Relaxed structures: Pm-3m HoRh(110) on C2/m Y2Si2O7(110)

5 cells of HoRh(110) on 3 of Y2Si2O7(110), with [1-1-1] along [1-10]; the film is strained by +2.0% and −3.4% in the plane and +0.9% along its normal. The learned potential PET-MAD placed the film on the substrate, for up to three pairs of terminations. DFT then relaxed up to 6 Å on each side of the interface, with the rest of the substrate held and the rest of the film rigid, and the same atoms of each slab alone.

The interface (25 Ho, 84 O, 25 Rh, 24 Si and 24 Y atoms), relaxed in r2SCAN+rVV10:
182
Lattice="-0.6992 5.6056 0 -14.1532 0 0 0 0 46.08" pbc="T T F"
O -9.827 2.728 6.782
O -5.109 2.728 6.782
O -0.392 2.728 6.782
O -11.315 0.401 7.043
O -6.598 0.401 7.043
O -1.88 0.401 7.043
Y -13.017 4.125 7.394
Y -8.299 4.125 7.394
Y -3.581 4.125 7.394
Si -10.653 1.703 7.726
Si -5.935 1.703 7.726
Si -1.217 1.703 7.726
O -11.786 2.684 8.453
O -7.068 2.684 8.453
O -2.35 2.684 8.453
O -9.7 1.182 8.983
O -4.983 1.182 8.983
O -0.265 1.182 8.983
O -13.711 4.527 9.395
O -8.994 4.527 9.395
O -4.276 4.527 9.395
Si -13.89 0.114 10.102
Si -9.172 0.114 10.102
Si -4.455 0.114 10.102
Y -12.261 3.091 10.596
Y -7.544 3.091 10.596
Y -2.826 3.091 10.596
O -11.111 5.031 10.895
O -6.393 5.031 10.895
O -1.676 5.031 10.895
O -12.974 1.02 11.102
O -8.256 1.02 11.102
O -3.538 1.02 11.102
O -10.813 2.363 12.246
O -6.095 2.363 12.246
O -1.378 2.363 12.246
O -13.407 4.017 12.276
O -8.689 4.017 12.276
O -3.971 4.017 12.276
Y -11.533 0.287 12.675
Y -6.815 0.287 12.675
Y -2.098 0.287 12.675
Si -9.889 3.362 13.147
Si -5.171 3.362 13.147
Si -0.453 3.362 13.147
O -10.813 4.506 13.856
O -6.095 4.506 13.856
O -1.378 4.506 13.856
O -13.892 2.48 14.322
O -9.174 2.48 14.322
O -4.457 2.48 14.322
O -12.253 0.454 14.788
O -7.535 0.454 14.788
O -2.818 0.454 14.788
Si -13.177 1.598 15.497
Si -8.46 1.598 15.497
Si -3.742 1.598 15.497
Y -11.533 4.674 15.97
Y -6.815 4.674 15.97
Y -2.098 4.674 15.97
O -9.659 0.944 16.368
O -4.942 0.944 16.368
O -0.224 0.944 16.368
O -12.253 2.597 16.398
O -7.535 2.597 16.398
O -2.818 2.597 16.398
O -10.114 3.926 17.63
O -5.396 3.926 17.63
O -0.678 3.926 17.63
O -12.708 5.58 17.659
O -7.99 5.58 17.659
O -3.272 5.58 17.659
Y -10.834 1.849 18.058
Y -6.116 1.849 18.058
Y -1.398 1.849 18.058
Si -13.907 4.925 18.531
Si -9.19 4.925 18.531
Si -4.472 4.925 18.531
O -14.132 0.463 19.239
O -9.415 0.463 19.239
O -4.697 0.463 19.239
O -13.193 4.043 19.705
O -8.475 4.043 19.705
O -3.757 4.043 19.705
O -11.554 2.017 20.172
O -6.836 2.017 20.172
O -2.119 2.017 20.172
Si -12.478 3.161 20.88
Si -7.76 3.161 20.88
Si -3.043 3.161 20.88
Y -10.135 0.631 21.353
Y -5.417 0.631 21.353
Y -0.699 0.631 21.353
O -13.678 2.506 21.752
O -8.96 2.506 21.752
O -4.242 2.506 21.752
O -11.554 4.16 21.781
O -6.836 4.16 21.781
O -2.119 4.16 21.781
O -9.406 5.482 22.877
O -14.125 5.517 23.021
O -4.691 5.512 23.027
O -6.55 1.508 23.068
O -1.832 1.524 23.079
O -11.273 1.484 23.175
Y -10.068 3.387 23.446
Y -0.632 3.428 23.418
Y -5.522 3.477 23.493
Si -7.76 0.768 23.855
Si -3.108 0.965 23.887
Si -12.506 0.832 24.023
O -3.999 2.189 24.498
O -8.589 1.908 24.659
O -13.428 1.999 24.718
O -7.813 5.201 24.808
O -12.587 5.367 25.142
O -2.609 0.238 25.275
O -10.637 3.536 25.537
O -1.409 3.891 25.456
O -5.937 3.799 25.765
Si -11.639 4.605 26.26
Si -7.114 4.837 26.268
Si -2.353 4.96 26.265
Y -4.508 2.256 26.619
Y -9.284 2.159 26.773
Y -14.357 2.543 26.772
O -5.987 0.653 26.966
O -10.023 0.062 27.064
O -0.697 0.389 27.067
O -12.522 3.646 27.247
O -8.215 4.115 27.203
O -3.334 4.054 27.174
Ho -9.515 4.92 29.021
Ho -0.408 0.302 29.316
Ho -6.2 1.329 29.31
Ho -12.099 2.785 29.367
Ho -3.674 3.868 29.377
Rh -3.345 1.094 29.585
Rh -9.176 2.1 29.602
Rh -0.78 3.097 29.635
Rh -6.54 4.062 29.587
Rh -11.751 0.024 29.696
Rh -7.508 0.385 31.756
Ho -10.392 0.962 31.807
Rh -13.317 1.538 31.847
Ho -2.074 2.066 31.811
Rh -4.989 2.621 31.826
Ho -7.885 3.208 31.779
Rh -10.771 3.784 31.78
Ho -5.329 5.432 31.823
Ho -13.667 4.341 31.864
Rh -2.417 4.881 31.852
Ho -0.444 0.401 34.212
Rh -3.345 0.961 34.212
Ho -6.245 1.522 34.212
Rh -9.146 2.083 34.212
Ho -12.046 2.643 34.212
Rh -0.794 3.204 34.212
Ho -3.694 3.764 34.212
Rh -6.595 4.325 34.212
Ho -9.495 4.885 34.212
Rh -12.396 5.446 34.212
Ho -10.418 0.962 36.645
Ho -2.066 2.084 36.645
Ho -7.867 3.205 36.645
Ho -13.668 4.326 36.645
Ho -5.316 5.447 36.645
Rh -7.519 0.4 36.729
Rh -13.32 1.521 36.729
Rh -4.968 2.642 36.729
Rh -10.769 3.763 36.729
Rh -2.417 4.884 36.729
Rh -3.339 0.959 38.874
Rh -9.14 2.08 38.874
Rh -0.788 3.202 38.874
Rh -6.589 4.323 38.874
Rh -12.39 5.444 38.874
Ho -0.442 0.403 39.176
Ho -6.243 1.524 39.176
Ho -12.044 2.645 39.176
Ho -3.692 3.766 39.176
Ho -9.493 4.887 39.176

The strained slab of Pm-3m HoRh(110) alone (25 Ho and 25 Rh atoms), relaxed in r2SCAN+rVV10:
50
Lattice="-0.6992 5.6056 0 -14.1532 0 0 0 0 23.04" pbc="T T F"
Ho -0.418 0.376 6.629
Ho -6.22 1.497 6.629
Ho -12.021 2.618 6.629
Ho -3.668 3.739 6.629
Ho -9.47 4.861 6.629
Rh -3.318 0.936 6.945
Rh -9.119 2.057 6.945
Rh -0.767 3.178 6.945
Rh -6.568 4.299 6.945
Rh -12.37 5.42 6.945
Rh -7.495 0.376 9.077
Ho -10.396 0.936 9.116
Rh -13.296 1.497 9.077
Ho -2.044 2.058 9.116
Rh -4.944 2.618 9.077
Ho -7.845 3.179 9.116
Rh -10.745 3.739 9.077
Ho -13.646 4.3 9.116
Rh -2.393 4.86 9.077
Ho -5.294 5.421 9.116
Ho -0.419 0.376 11.518
Rh -3.319 0.936 11.518
Ho -6.22 1.497 11.518
Rh -9.12 2.057 11.518
Ho -12.021 2.618 11.518
Rh -0.768 3.179 11.518
Ho -3.669 3.739 11.518
Rh -6.569 4.3 11.518
Ho -9.47 4.86 11.518
Rh -12.371 5.421 11.518
Rh -7.494 0.375 14.035
Ho -10.392 0.937 13.951
Rh -13.295 1.496 14.035
Ho -2.04 2.059 13.951
Rh -4.943 2.617 14.035
Ho -7.841 3.18 13.951
Rh -10.744 3.738 14.035
Ho -13.643 4.301 13.951
Rh -2.392 4.859 14.035
Ho -5.29 5.422 13.951
Rh -3.313 0.934 16.18
Rh -9.115 2.055 16.18
Rh -0.762 3.176 16.18
Rh -6.564 4.298 16.18
Rh -12.365 5.419 16.18
Ho -0.416 0.377 16.482
Ho -6.217 1.498 16.482
Ho -12.018 2.62 16.482
Ho -3.666 3.741 16.482
Ho -9.467 4.862 16.482
